Relaxed surfaces of GaSiAsO6 (P312)

Miller indices refer to the conventional cell with roughly a = 4.7 Å, c = 4.3 Å. A slab's termination, or an adsorbate's site, needn't be the most stable one. Unless it was free, the lattice is the bulk crystal's, which may come from another functional.

A (10-12) slab (6 As, 6 Ga, 36 O and 6 Si atoms), relaxed in r2SCAN with the first 20 atoms held:
54
Lattice="4.662 0 0 0 9.136 0 0 0 25.1182" pbc="T T F"
O 0.675 7.001 10.593
O 1.656 2.515 10.747
As 2.331 4.188 10.972
O 3.184 5.771 11.244
O 3.809 1.285 11.398
Ga 2.331 7.567 11.601
O 0.803 4.738 11.791
O 1.528 0.252 11.945
Si 2.331 1.81 12.231
O 3.006 3.433 12.482
O 3.987 8.082 12.636
As 0 0.62 12.861
O 0.853 2.203 13.133
O 1.478 6.852 13.287
Ga 0 3.999 13.49
O 3.134 1.17 13.68
O 3.859 5.819 13.834
Si 0 7.377 14.12
O 0.675 9.001 14.371
O 1.656 4.514 14.525
O 1.993 0.86 6.805
O 2.683 3.924 7.085
As 2.103 2.384 7.594
O 3.818 8.328 7.558
O 1.551 7.293 7.979
Ga 2.392 5.557 8.101
O 0.588 2.734 8.168
Si 2.439 8.968 8.292
O 3.06 1.5 8.79
O 4.072 6.004 8.794
As 0.023 7.76 8.983
O 0.94 0.154 9.178
O 1.454 4.835 9.533
Ga 0 1.99 9.807
O 3.154 8.27 9.831
O 3.82 3.851 10.024
Si 4.655 5.395 10.394
As 2.341 6.178 14.746
O 3.215 7.736 15.014
O 3.808 3.327 15.229
Ga 2.333 0.469 15.428
O 0.816 6.743 15.521
O 1.472 2.315 15.874
Si 2.337 3.809 16.122
O 3.972 0.865 16.318
O 2.944 5.509 16.324
As 4.595 2.564 16.861
O 1.687 8.823 16.92
O 0.854 4.304 17.085
Ga 4.627 6.063 17.067
Si 0.244 0.001 17.492
O 3.159 3.267 17.528
O 4.334 7.663 17.956
O 0.372 1.505 18.273

A (0001) slab (6 As, 6 Ga, 36 O and 6 Si atoms), relaxed in r2SCAN:
54
Lattice="4.662 0 0 0 8.0748 0 0 0 26.7615" pbc="T T F"
O 3.794 1.541 8.027
O 3.709 6.536 8.001
O 1.78 8.059 8.018
O 1.418 2.532 8.11
O 4.034 3.978 8.104
O 1.438 5.591 8.094
Ga 4.659 8.045 8.19
Si 0.017 2.752 9.044
As 4.66 5.282 8.999
As 2.31 1.44 9.078
Si 2.296 6.657 9.071
O 0.738 1.351 10.037
O 0.77 6.783 10.003
O 3.081 8.052 9.962
O 3.194 2.617 10.098
O 0.703 4.004 10.119
O 3.127 5.486 10.069
Ga 2.343 4.053 11.201
Ga 4.656 8.07 11.316
O 3.858 1.448 12.409
O 1.48 2.611 12.395
O 3.984 4.012 12.398
O 1.522 5.505 12.384
O 3.8 6.658 12.4
O 1.67 8.051 12.397
As 2.328 1.35 13.394
Si 0.006 2.696 13.37
As 0.003 5.387 13.368
Si 2.325 6.733 13.391
O 0.809 1.467 14.378
O 3.193 2.62 14.362
O 0.661 4.014 14.364
O 3.135 5.485 14.353
O 0.85 6.649 14.367
O 3.009 8.05 14.363
Ga 2.337 4.033 15.445
Ga 4.65 0.016 15.561
O 1.628 8.042 16.642
O 3.866 1.449 16.692
O 1.593 5.388 16.724
O 3.799 6.655 16.663
O 1.561 2.745 16.758
O 3.912 4.014 16.799
Si 0.035 2.62 17.69
As 0.021 5.478 17.683
Si 2.314 6.789 17.718
As 2.333 1.244 17.763
Ga 2.334 4.008 18.572
O 0.893 1.554 18.668
O 0.551 4.022 18.744
O 3.199 5.578 18.734
O 0.913 6.57 18.651
O 2.959 8.016 18.657
O 3.283 2.498 18.76

A (10-12) slab (12 As, 12 Ga, 72 O and 12 Si atoms), relaxed in r2SCAN with the first 40 atoms held:
108
Lattice="4.662 0 0 0 18.2721 0 0 0 25.2721" pbc="T T F"
O 0.675 7.001 10.593
O 0.675 16.137 10.593
O 1.656 2.515 10.747
O 1.656 11.651 10.747
As 2.331 4.188 10.972
As 2.331 13.324 10.972
O 3.184 5.771 11.244
O 3.184 14.907 11.244
O 3.809 1.285 11.398
O 3.809 10.421 11.398
Ga 2.331 7.567 11.601
Ga 2.331 16.703 11.601
O 0.803 4.738 11.791
O 0.803 13.874 11.791
O 1.528 0.252 11.945
O 1.528 9.388 11.945
Si 2.331 1.81 12.231
Si 2.331 10.946 12.231
O 3.006 3.433 12.482
O 3.006 12.569 12.482
O 3.987 8.082 12.636
O 3.987 17.218 12.636
As 0 0.62 12.861
As 0 9.756 12.861
O 0.853 2.203 13.133
O 0.853 11.339 13.133
O 1.478 6.852 13.287
O 1.478 15.989 13.287
Ga 0 3.999 13.49
Ga 0 13.135 13.49
O 3.134 1.17 13.68
O 3.134 10.306 13.68
O 3.859 5.819 13.834
O 3.859 14.955 13.834
Si 0 7.377 14.12
Si 0 16.513 14.12
O 0.675 9.001 14.371
O 0.675 18.137 14.371
O 1.656 4.514 14.525
O 1.656 13.65 14.525
O 1.93 0.815 6.818
O 2.694 3.835 7.022
O 2.532 13.52 6.96
As 2.089 11.841 7.087
As 2.068 2.342 7.576
O 3.684 8.316 7.646
O 3.782 17.484 7.6
O 1.39 6.922 7.749
O 1.505 16.545 8.011
Ga 2.354 5.394 8.051
O 0.718 11.848 8.054
Ga 2.356 14.878 8.139
O 0.57 2.747 8.156
Si 2.393 18.12 8.319
Si 2.704 9.115 8.738
O 3.149 10.67 8.689
O 3.035 1.499 8.781
O 3.982 5.955 8.831
As 0.157 7.578 8.823
O 4.072 15.196 8.823
O 1.067 9.157 8.924
As 4.648 16.945 9.029
O 0.896 0.207 9.234
O 1.437 4.801 9.547
O 1.456 13.988 9.537
Ga 4.655 11.278 9.727
Ga 4.658 1.995 9.813
O 3.115 17.424 9.87
O 3.814 3.835 10.03
O 3.262 8.234 9.985
O 3.827 13.013 10.001
Si 4.644 5.381 10.411
Si 0 14.551 10.394
As 2.339 15.324 14.736
As 2.34 6.176 14.76
O 3.212 7.74 15.04
O 3.215 16.876 15.005
O 3.85 3.299 15.182
O 3.812 12.507 15.213
Ga 2.351 0.44 15.423
O 0.806 6.72 15.544
Ga 2.324 9.599 15.464
O 0.81 15.881 15.513
O 1.526 2.235 15.816
O 1.467 11.494 15.853
Si 2.393 3.736 16.065
Si 2.328 12.979 16.099
O 4.004 0.82 16.326
O 2.959 5.456 16.311
O 2.935 14.675 16.31
O 3.929 10.108 16.381
As 0 2.494 16.842
As 4.597 11.836 16.833
O 1.592 8.847 16.949
O 1.718 17.907 16.918
O 0.931 4.139 17.057
Ga 0.027 5.8 17.055
O 0.843 13.495 17.061
Ga 4.61 15.226 17.062
O 3.223 3.213 17.476
O 3.146 12.491 17.509
Si 0.286 18.24 17.503
Si 0.246 9.375 17.573
O 4.347 16.791 17.987
O 0.44 1.47 18.263
O 4.057 8.136 18.266
O 0.45 10.881 18.258
O 0.183 6.912 18.483

A (10-11) slab (4 As, 4 Ga, 24 O and 4 Si atoms), relaxed in r2SCAN with the first 16 atoms held:
36
Lattice="4.662 0 0 2.331 5.8793 0 0 0 24.9422" pbc="T T F"
O 3.006 5.354 10.241
Si 2.331 3.736 10.525
O 1.528 2.169 10.755
Ga 2.331 0.334 11.014
O 5.515 4.398 11.253
As 4.662 2.812 11.503
O 3.987 1.155 11.828
O 3.134 3.596 12.102
O 1.478 0.199 12.84
O 5.337 2.582 13.176
Si 4.662 0.964 13.46
O 6.19 5.276 13.689
Ga 2.331 3.441 13.949
O 3.184 1.626 14.188
As 2.331 0.039 14.438
O 3.987 4.261 14.763
O 6.064 5.713 7.021
O 3.141 2.276 7.289
Si 2.55 0.827 7.756
O 3.902 4.923 7.753
O 0.943 1.292 8.135
Ga 4.55 3.092 8.149
As 2.387 5.508 8.447
O 1.649 3.89 8.898
O 3.205 0.498 9.282
O 3.804 2.963 9.943
O 0.805 0.829 15.032
O 1.395 3.29 15.707
O 5.333 5.719 16.14
Si 4.61 4.131 16.489
Ga 4.763 0.625 16.779
O 3.779 2.484 16.827
O 3.148 4.718 17.205
As 2.13 2.998 17.265
O 1.532 1.458 17.749
O 5.523 3.975 17.962

A (11-20) slab (5 As, 5 Ga, 30 O and 5 Si atoms), relaxed in r2SCAN:
45
Lattice="4.2738 0 0 0 8.0748 0 0 0 24.9694" pbc="T T F"
O 1.619 2.493 6.742
O 1.549 5.573 6.7
O 1.312 0.05 7.005
Ga 2.057 4.026 7.589
Si 2.038 1.339 7.834
As 2.023 6.784 7.826
O 3.179 0.041 8.383
O 3.087 2.559 8.634
O 3.065 5.487 8.626
O 1.124 1.392 9.307
O 1.11 6.65 9.349
O 1.242 4.063 9.447
Ga 4.256 0.009 10.135
As 2.171 2.682 10.171
Si 2.169 5.389 10.157
O 3.164 4.069 10.85
O 3.118 6.64 10.941
O 3.123 1.399 11.012
O 1.168 5.46 11.622
O 1.168 2.58 11.676
O 1.154 0.021 11.81
Si 2.137 1.329 12.485
Ga 0 4.039 12.485
As 2.137 6.731 12.485
O 3.12 0.021 13.159
O 3.106 2.58 13.293
O 3.106 5.46 13.348
O 1.151 1.399 13.958
O 1.156 6.64 14.028
O 1.11 4.069 14.12
Ga 0.018 0.009 14.835
As 2.103 2.682 14.799
Si 2.104 5.389 14.813
O 3.032 4.063 15.522
O 3.163 6.65 15.621
O 3.15 1.392 15.663
O 1.187 2.559 16.335
O 1.209 5.487 16.344
O 1.095 0.041 16.587
Si 2.236 1.339 17.136
As 2.251 6.784 17.143
Ga 2.216 4.026 17.381
O 2.962 0.05 17.965
O 2.655 2.493 18.227
O 2.725 5.573 18.269

A (11-22) slab (21 As, 21 Ga, 126 O and 21 Si atoms), relaxed in r2SCAN:
189
Lattice="8.0748 0 0 0 18.9736 0 0 0 23.9259" pbc="T T F"
O 0.146 1.931 6.548
O 7.895 13.569 6.668
O 0.067 7.627 6.763
O 0.3 11.255 6.865
O 7.788 18.525 6.918
O 5.741 7.849 7.01
O 2.305 14.013 6.957
O 5.553 14.313 7.029
O 5.614 1.518 7.075
O 2.547 1.705 7.107
O 0.051 5.374 7.134
O 2.557 7.913 7.059
O 2.186 18.14 7.149
As 1.184 0.585 7.199
O 2.655 5.28 7.189
O 5.645 5.317 7.241
As 1.529 6.53 7.317
Si 6.74 6.503 7.327
O 2.833 11.458 7.332
O 5.599 11.636 7.301
As 1.51 12.474 7.291
Si 6.451 12.945 7.317
Ga 0.133 9.467 7.441
O 5.206 17.927 7.401
Si 6.337 0.065 7.457
Ga 0.057 3.462 7.5
Ga 7.936 15.018 7.879
O 3.798 15.812 8.301
Ga 3.631 17.99 8.34
Ga 4.195 5.166 8.389
O 4.106 9.423 8.428
O 4.049 3.219 8.47
O 1.369 15.814 8.493
O 1.554 9.517 8.636
O 6.738 9.583 8.611
Ga 4.217 11.41 8.612
Si 2.599 14.554 8.63
O 6.558 16.021 8.605
Si 2.694 2.074 8.748
O 6.681 3.306 8.696
O 1.507 3.383 8.682
Si 2.798 8.28 8.745
As 5.46 8.275 8.692
As 5.185 14.817 8.698
As 5.373 2.02 8.756
O 1.309 13.259 8.931
O 3.971 13.499 8.937
O 6.79 13.471 8.907
O 6.646 0.68 9.025
O 1.278 0.883 8.979
O 1.474 7.01 9.012
O 6.814 6.989 8.968
O 4.093 7.103 8.978
O 3.946 0.895 9.052
O 0.023 11.147 10.017
O 8.06 17.516 10.031
O 8.067 4.885 10.121
O 5.544 11.282 10.131
O 2.595 17.656 10.14
O 5.527 4.971 10.219
O 2.662 11.284 10.195
O 2.631 5.014 10.299
Si 6.777 10.008 10.339
As 1.354 16.368 10.339
O 5.525 17.639 10.255
Ga 8.064 0.577 10.41
Si 6.733 3.717 10.41
As 1.394 3.752 10.44
Ga 0.041 6.844 10.424
As 1.43 9.994 10.377
Ga 8.061 13.106 10.423
O 2.566 15.034 10.397
Si 6.702 16.407 10.382
O 2.636 2.439 10.528
O 5.481 2.463 10.545
O 2.716 8.701 10.486
O 5.549 8.751 10.475
O 5.398 15.138 10.467
O 8.02 15.198 10.53
O 0.035 8.851 10.614
O 8.071 2.589 10.688
O 4.033 12.899 11.604
O 3.996 0.269 11.702
O 4.05 6.602 11.692
O 1.456 12.977 11.682
O 6.657 13.043 11.74
O 1.468 0.352 11.81
O 6.704 0.43 11.811
O 1.489 6.699 11.772
O 6.692 6.724 11.809
As 5.396 5.426 11.948
Ga 4.107 8.579 11.926
Si 2.736 11.731 11.903
As 5.393 11.734 11.918
Ga 4.022 14.909 11.941
Si 2.715 18.07 11.945
Ga 4.035 2.262 11.957
Si 2.742 5.433 11.972
O 6.695 10.448 12.03
As 5.401 18.079 11.954
O 6.667 4.126 12.125
O 1.483 10.464 12.098
O 6.702 16.748 12.095
O 1.464 16.81 12.09
O 1.468 4.183 12.197
O 4.053 10.559 12.172
O 3.995 16.905 12.2
O 4.036 4.264 12.27
O 0.014 8.317 13.244
O 8.064 14.57 13.197
O 5.477 14.695 13.342
O 8.047 1.97 13.36
Ga 0.009 4.052 13.446
O 5.515 8.421 13.361
O 2.681 8.461 13.392
Ga 0.023 10.313 13.434
As 1.384 13.406 13.436
O 2.632 14.719 13.356
Si 6.71 0.782 13.524
O 2.608 2.117 13.491
O 5.445 2.075 13.45
As 1.411 7.167 13.49
Si 6.754 7.155 13.492
Si 6.727 13.441 13.467
Ga 8.066 16.595 13.483
As 1.365 0.797 13.56
O 2.626 12.145 13.579
O 5.526 12.184 13.644
O 2.658 5.885 13.69
O 5.537 5.89 13.714
O 5.524 18.525 13.655
O 0.016 6.025 13.824
O 8.058 12.271 13.751
O 2.604 18.48 13.761
O 8.063 18.629 13.872
O 3.95 16.257 14.836
O 4.005 3.716 14.947
O 1.378 3.879 14.937
O 1.443 10.147 14.863
O 4.053 10.055 14.885
O 6.781 10.162 14.887
O 1.283 16.274 14.907
O 6.649 16.475 14.864
O 6.899 3.784 14.966
Si 2.753 8.877 15.129
As 5.412 8.882 15.146
Si 2.693 15.08 15.135
As 5.373 15.132 15.132
As 5.263 2.449 15.229
Si 2.663 2.594 15.241
O 1.505 7.638 15.249
O 6.679 7.576 15.208
O 1.502 13.772 15.196
O 6.675 13.841 15.188
O 6.587 1.173 15.301
Ga 4.148 5.744 15.298
O 1.411 1.339 15.394
O 4.056 7.73 15.432
O 4.044 13.933 15.413
Ga 4.162 11.988 15.491
Ga 3.657 18.147 15.531
O 3.892 1.406 15.597
Ga 7.965 2.09 16.068
Ga 0.035 7.666 16.374
Ga 0.055 13.69 16.379
Si 6.347 17.086 16.432
Si 6.655 4.447 16.523
Si 6.707 10.629 16.532
O 5.221 18.203 16.488
As 1.495 4.563 16.589
O 5.535 5.566 16.556
O 2.689 5.729 16.631
As 1.497 10.621 16.558
O 5.616 11.817 16.63
O 0.035 5.753 16.742
O 0.023 11.763 16.744
O 2.621 11.877 16.687
As 1.196 16.574 16.685
O 2.206 17.989 16.729
O 5.74 2.993 16.844
O 2.533 9.25 16.818
O 5.706 9.282 16.835
O 2.55 15.444 16.778
O 5.617 15.634 16.812
O 2.413 3.105 16.905
O 7.799 17.606 16.969
O 0.024 9.498 17.093
O 8.039 3.549 17.241
O 0.147 15.225 17.328
